Relaxed crystal structures

Hg2CdSeS2 (Cmc21), relaxed in r2SCAN+rVV10:
{"group": "Cmc2_1", "cell": {"a": 12.634, "b": 7.3, "c": 6.895}, "sites": [["Hg", "8b", 0.1713, 0.1631, 0], ["Cd", "4a", 0, 0.3227, 0.4822], ["Se", "4a", 0, 0.3328, 0.8656], ["S", "8b", 0.1674, 0.165, 0.3704]]}

Hg2CdSeS2 (Imm2), relaxed in r2SCAN+rVV10:
{"group": "Imm2", "cell": {"a": 4.222, "b": 12.649, "c": 5.95}, "sites": [["Cd", "2a", 0, 0, 0], ["Hg", "4d", 0, 0.3282, 0.9787], ["Se", "2b", 0, 0.5, 0.237], ["S", "4d", 0, 0.1667, 0.2354]]}
